Crystal record: Bi2InTe4Cl (C2/m)

This crystal was derived from Bi2InSe4Cl (C2/m; itself a constructed crystal) by replacing Se by Te.

The geometry is from PBEsol (our DFT code, 420 eV cutoff) under symmetry constraints. Single-point runs followed with the hybrid HSE06 (VASP). Values from the machine-learned potential PET-MAD-S 1.6 follow a separate relaxation.

Computing times, on virtual CPUs of a shared AMD EPYC server
Method | k-points | One run
PBEsol (our DFT code) | 7×7×7 | 1.8 min on 1 CPU
r2SCAN (our DFT code) | 7×7×7 | 70 s on 2 CPUs
MS-PBEl (VASP) | 7×7×7 | not given
HSE06 (VASP) | 4×4×4 | not given
PET-MAD-S 1.6 | n/a | under 1 s on 1 CPU
One run is the wall time to compute the 8-atom cell from scratch, at fixed geometry with those k-points, plus any analysis of its bands, orbitals and charges, which differs between methods.

A machine-learned potential finds that this structure, once disturbed, distorts and gains at least 24 meV per atom. Spin-orbit coupling is left out of the properties listed below, though the crystal holds Bi and Te.

data_Bi2InTe4Cl
_symmetry_space_group_name_H-M 'C2/m'
_symmetry_Int_Tables_number 12
_cell_length_a 14.04
_cell_length_b 4.28
_cell_length_c 10.084
_cell_angle_alpha 90
_cell_angle_beta 122.62
_cell_angle_gamma 90
loop_
_atom_site_label
_atom_site_fract_x
_atom_site_fract_y
_atom_site_fract_z
Cl1 0 0.5 0.5
Te1 0.1878 0 0.3171
Te2 0.3834 0 0.0744
In1 0 0 0
Bi1 0.1868 0 0.7432

In has 6 Te at 2.84 to 3.02 Å; Bi has 2 Cl at 3.25 and 5 Te at 2.97 to 3.30 Å.

At 0 K, PBEsol finds a vibration that is very soft or unstable.

Property | PBEsol | HSE06 | PET-MAD-S 1.6
Band gap (eV) | 0.55 | 1.13 | n/a
Formation energy (eV/atom) | −0.327 | n/a | −0.438
Volume per atom (Å³) | 31.90 | n/a | 33.51
Bulk modulus (GPa) | 23 | n/a | 24
Harmonic-mean electron mass (m_e) | 0.207 | n/a | n/a
Shear modulus (GPa) | 12 | n/a | 11

In PBEsol the gap is indirect; the valence edge is mainly Te p; the conduction edge is mainly Te p, Bi p and In s. Local-orbital PBEsol+D3 in the program SIESTA has no result, as it relaxes the crystal to another structure.